Relaxed surfaces of CdCu3Pd12S7 (R3m)

Miller indices refer to the conventional cell with roughly a = 12.6 Å, c = 7.7 Å. A slab's termination, or an adsorbate's site, needn't be the most stable one. Unless it was free, the lattice is the bulk crystal's, which may come from another functional.

A (10-11) slab (2 Cd, 6 Cu, 24 Pd and 14 S atoms), relaxed in RPBE with the first 30 atoms held:
46
Lattice="7.9097 0 0 -2.6374 7.4571 0 0 0 25.767" pbc="T T F"
Cd 4.566 6.458 5.803
Pd 5.725 3.566 6.202
Pd 1.453 6.586 6.202
S 0.877 1.241 6.439
Pd 3.052 4.317 6.719
Pd 3.078 1.572 7.1
Pd 0.456 3.426 7.1
S 5.303 1.784 7.528
S -0.086 5.594 7.528
Pd 5.65 5.344 8.267
Pd 3.155 7.108 8.267
Pd 0.522 0.738 8.727
S 3.404 4.815 8.963
Pd 6.567 2.784 9.233
Pd 0.435 7.12 9.233
Cu 2.038 2.882 9.284
S 3.515 1.4 10.754
S 0.148 3.781 10.754
Cu 4.509 3.756 10.797
Cu 2.038 5.504 10.797
S 0.04 0.057 10.87
Pd 5.724 0.601 10.856
Pd -1.343 5.597 10.856
Pd 6.546 2.833 12.397
Pd 0.488 7.116 12.397
Cd 1.971 2.788 12.475
S 3.515 4.972 12.816
Pd 0.423 0.598 13.101
Pd 5.724 5.284 13.559
Pd 3.073 7.159 13.559
S 5.246 1.885 14.057
S 0.028 5.574 14.057
Pd 3.052 1.508 14.667
Pd 0.404 3.38 14.667
Pd 3.078 4.353 15.142
S 0.804 1.137 15.352
Pd 5.727 3.327 15.767
Pd 1.227 6.509 15.767
Cu 6.624 0.675 16.087
Cu -1.572 6.47 16.087
Pd 3.942 1.936 17.268
Pd 0.511 4.362 17.268
Cu 4.095 5.791 17.305
S 2.739 3.874 17.421
S 6.132 4.799 17.552
S 2.48 7.381 17.552

A (10-11) slab (2 Cd, 6 Cu, 24 Pd and 14 S atoms), relaxed in RPBE with the first 30 atoms held:
46
Lattice="7.9097 0 0 -2.6374 7.4571 0 0 0 25.767" pbc="T T F"
S 6.122 4.777 5.722
S 2.462 7.364 5.722
S 2.73 3.861 5.85
Pd 3.934 1.924 6.004
Pd 0.503 4.35 6.004
Cu 4.083 5.775 5.956
Cu 6.607 0.659 7.182
Cu -1.582 6.449 7.182
Pd 5.712 3.314 7.514
Pd 1.22 6.49 7.514
S 0.788 1.115 7.906
Pd 3.072 4.344 8.128
Pd 3.03 1.495 8.598
Pd 0.399 3.355 8.598
S 5.213 1.886 9.23
S 0.04 5.544 9.23
Pd 5.724 5.284 9.708
Pd 3.073 7.159 9.708
Pd 0.423 0.598 10.166
S 3.515 4.972 10.451
Cd 1.971 2.788 10.792
Pd 6.546 2.833 10.87
Pd 0.488 7.116 10.87
S 0.04 0.057 12.397
Pd 5.724 0.601 12.411
Pd -1.343 5.597 12.411
S 3.515 1.4 12.513
S 0.148 3.781 12.513
Cu 4.509 3.756 12.47
Cu 2.038 5.504 12.47
Cu 2.103 2.975 14.04
Pd 6.562 2.784 14.118
Pd 0.437 7.115 14.118
S 3.465 4.9 14.209
Pd 0.551 0.779 14.526
Pd 5.689 5.398 14.998
Pd 3.192 7.163 14.998
S 5.327 1.801 15.841
S -0.079 5.622 15.841
Pd 3.094 1.608 16.201
Pd 0.484 3.453 16.201
Pd 3.086 4.365 16.452
S 0.889 1.258 16.817
Pd 5.758 3.652 17.081
Pd 1.523 6.646 17.081
Cd 4.578 6.475 17.476

A (10-11) slab with H added as an adsorbate (2 Cd, 6 Cu, 1 H, 24 Pd and 14 S atoms), relaxed in RPBE with the first 30 atoms held:
47
Lattice="7.9097 0 0 -2.6374 7.4571 0 0 0 25.767" pbc="T T F"
S 6.122 4.777 5.722
S 2.462 7.364 5.722
S 2.73 3.861 5.85
Pd 3.934 1.924 6.004
Pd 0.503 4.35 6.004
Cu 4.083 5.775 5.956
Cu 6.607 0.659 7.182
Cu -1.582 6.449 7.182
Pd 5.712 3.314 7.514
Pd 1.22 6.49 7.514
S 0.788 1.115 7.906
Pd 3.072 4.344 8.128
Pd 3.03 1.495 8.598
Pd 0.399 3.355 8.598
S 5.213 1.886 9.23
S 0.04 5.544 9.23
Pd 5.724 5.284 9.708
Pd 3.073 7.159 9.708
Pd 0.423 0.598 10.166
S 3.515 4.972 10.451
Cd 1.971 2.788 10.792
Pd 6.546 2.833 10.87
Pd 0.488 7.116 10.87
S 0.04 0.057 12.397
Pd 5.724 0.601 12.411
Pd -1.343 5.597 12.411
S 3.515 1.4 12.513
S 0.148 3.781 12.513
Cu 4.509 3.756 12.47
Cu 2.038 5.504 12.47
Cu 2.089 2.918 14.02
Pd 6.573 2.776 14.112
Pd 0.435 7.114 14.107
S 3.436 4.848 14.234
Pd 0.539 0.75 14.542
Pd 5.681 5.354 14.988
Pd 3.165 7.132 14.986
S 5.327 1.782 15.806
S -0.078 5.599 15.793
Pd 3.105 1.586 16.212
Pd 0.491 3.442 16.202
Pd 3.112 4.363 16.635
S 0.901 1.253 16.839
Pd 5.746 3.597 17.087
Pd 1.497 6.579 17.086
Cd 4.626 6.543 17.359
H 2.955 4.126 18.171

A (10-11) slab with H added as an adsorbate (2 Cd, 6 Cu, 1 H, 24 Pd and 14 S atoms), relaxed in RPBE with the first 30 atoms held:
47
Lattice="7.9097 0 0 -2.6374 7.4571 0 0 0 25.767" pbc="T T F"
S 6.122 4.777 5.722
S 2.462 7.364 5.722
S 2.73 3.861 5.85
Pd 3.934 1.924 6.004
Pd 0.503 4.35 6.004
Cu 4.083 5.775 5.956
Cu 6.607 0.659 7.182
Cu -1.582 6.449 7.182
Pd 5.712 3.314 7.514
Pd 1.22 6.49 7.514
S 0.788 1.115 7.906
Pd 3.072 4.344 8.128
Pd 3.03 1.495 8.598
Pd 0.399 3.355 8.598
S 5.213 1.886 9.23
S 0.04 5.544 9.23
Pd 5.724 5.284 9.708
Pd 3.073 7.159 9.708
Pd 0.423 0.598 10.166
S 3.515 4.972 10.451
Cd 1.971 2.788 10.792
Pd 6.546 2.833 10.87
Pd 0.488 7.116 10.87
S 0.04 0.057 12.397
Pd 5.724 0.601 12.411
Pd -1.343 5.597 12.411
S 3.515 1.4 12.513
S 0.148 3.781 12.513
Cu 4.509 3.756 12.47
Cu 2.038 5.504 12.47
Cu 2.242 2.821 14.08
Pd 6.631 2.757 14.132
Pd 0.46 7.091 14.101
S 3.397 4.859 14.217
Pd 0.586 0.727 14.546
Pd 5.673 5.289 14.96
Pd 3.206 7.131 15.028
S -0.066 5.525 15.742
S 5.47 1.785 15.891
Pd 0.581 3.401 16.176
Pd 3.248 1.525 16.253
Pd 3.319 4.305 16.58
S 1.026 1.224 16.842
Pd 1.495 6.451 17.053
Pd 5.879 3.622 17.245
Cd 4.761 6.532 17.332
H 4.188 3.919 17.979
